Relaxed structures: F-43m ZnSe(100) on I41/a BaWO4(001)

2 cells of ZnSe(100) on 1 of BaWO4(001), with [001] along [100]; the film is strained by −0.6% and −0.6% in the plane and +0.8% along its normal. The learned potential PET-MAD placed the film on the substrate, for up to three pairs of terminations. DFT then relaxed up to 6 Å on each side of the interface, with the rest of the substrate held and the rest of the film rigid, and the same atoms of each slab alone.

The interface (6 Ba, 24 O, 14 Se, 6 W and 14 Zn atoms), relaxed in r2SCAN+rVV10:
64
Lattice="5.609 0 0 0 5.609 0 0 0 50.4" pbc="T T F"
O 4.385 2.014 6.732
O 1.208 3.602 6.731
W 5.605 2.802 7.737
Ba 2.805 5.607 7.652
O 0.81 1.493 8.671
O 4.795 4.106 8.682
O 3.533 1.507 9.807
O 2.076 4.098 9.806
Ba 0.001 0 10.794
W 2.805 2.803 10.795
O 1.509 2.088 11.793
O 4.1 3.521 11.793
O 4.1 0.717 12.933
O 1.509 4.892 12.933
W 2.804 0 13.933
Ba 0 2.804 13.933
O 2.088 1.295 14.933
O 3.521 4.314 14.933
O 4.892 1.295 16.073
O 0.717 4.314 16.073
W 0 0 17.073
Ba 2.804 2.804 17.073
O 1.295 0.717 18.073
O 4.314 4.892 18.073
O 4.314 2.088 19.213
O 1.295 3.521 19.213
Ba 2.805 0 20.208
W 0 2.804 20.212
O 0.705 1.508 21.213
O 4.905 4.101 21.213
O 3.511 1.499 22.349
O 2.101 4.112 22.353
W 2.807 2.805 23.334
Ba 0.001 0 23.417
O 1.446 2.094 24.255
O 4.17 3.512 24.255
Zn 0.003 2.804 25.728
Se 4.098 1.173 26.378
Se 1.519 4.434 26.377
Zn 2.808 2.804 27.744
Zn 0.004 5.608 27.898
Se 1.419 1.439 29.247
Se 4.198 4.168 29.246
Zn 0.004 2.803 30.677
Zn 2.809 5.608 30.654
Se 4.211 1.401 32.084
Se 1.406 4.206 32.084
Zn 2.809 2.803 33.507
Zn 0.004 5.608 33.507
Se 1.406 1.401 34.929
Se 4.211 4.206 34.929
Zn 0.004 2.803 36.352
Zn 2.809 5.608 36.352
Se 4.211 1.401 37.775
Se 1.406 4.206 37.775
Zn 2.809 2.803 39.197
Zn 0.004 5.608 39.197
Se 1.412 1.412 40.619
Se 4.201 4.199 40.62
Zn 0.001 2.804 42.058
Zn 2.805 5.608 42.056
Se 4.389 1.22 43.53
Se 1.228 4.382 43.53
Zn 2.805 2.797 43.658

The strained slab of F-43m ZnSe(100) alone (14 Se and 14 Zn atoms), relaxed in r2SCAN+rVV10:
28
Lattice="5.609 0 0 0 5.609 0 0 0 30.72" pbc="T T F"
Zn 0.006 2.804 6.634
Se 4.034 1.223 6.763
Se 1.587 4.383 6.762
Zn 2.807 2.801 8.235
Zn 0.004 5.607 8.236
Se 1.395 1.411 9.677
Se 4.223 4.191 9.677
Zn 0.007 2.803 11.105
Zn 2.812 5.608 11.084
Se 4.214 1.4 12.512
Se 1.41 4.205 12.512
Zn 2.812 2.802 13.935
Zn 0.007 5.607 13.935
Se 1.41 1.4 15.357
Se 4.214 4.205 15.357
Zn 0.007 2.802 16.78
Zn 2.812 5.607 16.78
Se 4.214 1.4 18.203
Se 1.41 4.205 18.203
Zn 2.812 2.802 19.625
Zn 0.007 5.607 19.625
Se 1.415 1.41 21.047
Se 4.205 4.198 21.048
Zn 0.004 2.803 22.485
Zn 2.808 5.607 22.484
Se 4.392 1.219 23.958
Se 1.232 4.381 23.958
Zn 2.808 2.796 24.086

The interface (6 Ba, 24 O, 14 Se, 6 W and 14 Zn atoms), relaxed in r2SCAN+rVV10:
64
Lattice="5.609 0 0 0 5.609 0 0 0 53.76" pbc="T T F"
O 4.385 2.014 7.431
O 1.208 3.602 7.43
W 5.605 2.802 8.435
Ba 2.805 5.607 8.351
O 0.81 1.493 9.37
O 4.795 4.106 9.381
O 3.533 1.507 10.506
O 2.076 4.098 10.505
Ba 0.001 0 11.492
W 2.805 2.803 11.494
O 1.509 2.088 12.492
O 4.1 3.521 12.492
O 4.1 0.717 13.632
O 1.509 4.892 13.632
W 2.804 0 14.632
Ba 0 2.804 14.632
O 2.088 1.295 15.632
O 3.521 4.314 15.632
O 4.892 1.295 16.772
O 0.717 4.314 16.772
W 0 0 17.772
Ba 2.804 2.804 17.772
O 1.295 0.717 18.772
O 4.314 4.892 18.772
O 4.314 2.088 19.912
O 1.295 3.521 19.912
W 0.005 2.795 20.903
Ba 2.804 0.03 20.953
O 0.663 1.469 21.892
O 4.994 4.12 21.917
O 3.378 1.618 23.202
O 2.467 4.358 23.263
Ba 5.374 5.602 24.099
W 2.613 2.87 24.226
O 0.937 2.511 24.645
O 3.743 3.229 25.613
Se 2.198 0.244 26.213
Zn 3.243 4.069 27.326
Zn 0.992 1.029 27.997
Se 4.824 5.401 28.965
Se 2.14 2.797 29.096
Zn 3.551 1.291 30.428
Zn 0.663 4.157 30.488
Se 4.913 2.7 31.88
Se 2.114 5.538 31.877
Zn 0.707 1.313 33.298
Zn 3.511 4.118 33.298
Se 2.109 2.715 34.721
Se 4.914 5.52 34.721
Zn 3.511 1.313 36.144
Zn 0.707 4.118 36.144
Se 4.914 2.715 37.566
Se 2.109 5.52 37.566
Zn 0.707 1.313 38.989
Zn 3.511 4.118 38.989
Se 2.109 2.715 40.411
Se 4.914 5.52 40.411
Zn 3.496 1.326 41.829
Zn 0.719 4.102 41.828
Se 4.914 2.714 43.268
Se 2.108 5.518 43.267
Zn 0.365 0.966 44.602
Zn 3.854 4.456 44.602
Se 4.905 5.526 46.33

The strained slab of F-43m ZnSe(100) alone (14 Se and 14 Zn atoms), relaxed in r2SCAN+rVV10:
28
Lattice="5.609 0 0 0 5.609 0 0 0 33.6" pbc="T T F"
Se 2.094 5.518 6.596
Zn 1.056 0.962 8.344
Zn 3.148 4.48 8.344
Se 2.102 2.719 9.682
Se 4.906 5.524 9.682
Zn 3.523 1.336 11.117
Zn 0.68 4.103 11.116
Se 4.908 2.719 12.548
Se 2.103 5.523 12.522
Zn 0.702 1.318 13.953
Zn 3.507 4.122 13.953
Se 2.104 2.72 15.376
Se 4.909 5.524 15.376
Zn 3.507 1.318 16.799
Zn 0.702 4.122 16.799
Se 4.909 2.72 18.221
Se 2.104 5.524 18.221
Zn 0.702 1.318 19.644
Zn 3.507 4.122 19.644
Se 2.104 2.72 21.067
Se 4.909 5.524 21.067
Zn 3.491 1.331 22.484
Zn 0.714 4.106 22.483
Se 4.909 2.718 23.923
Se 2.104 5.522 23.923
Zn 0.36 0.971 25.257
Zn 3.85 4.461 25.257
Se 4.9 5.53 26.985
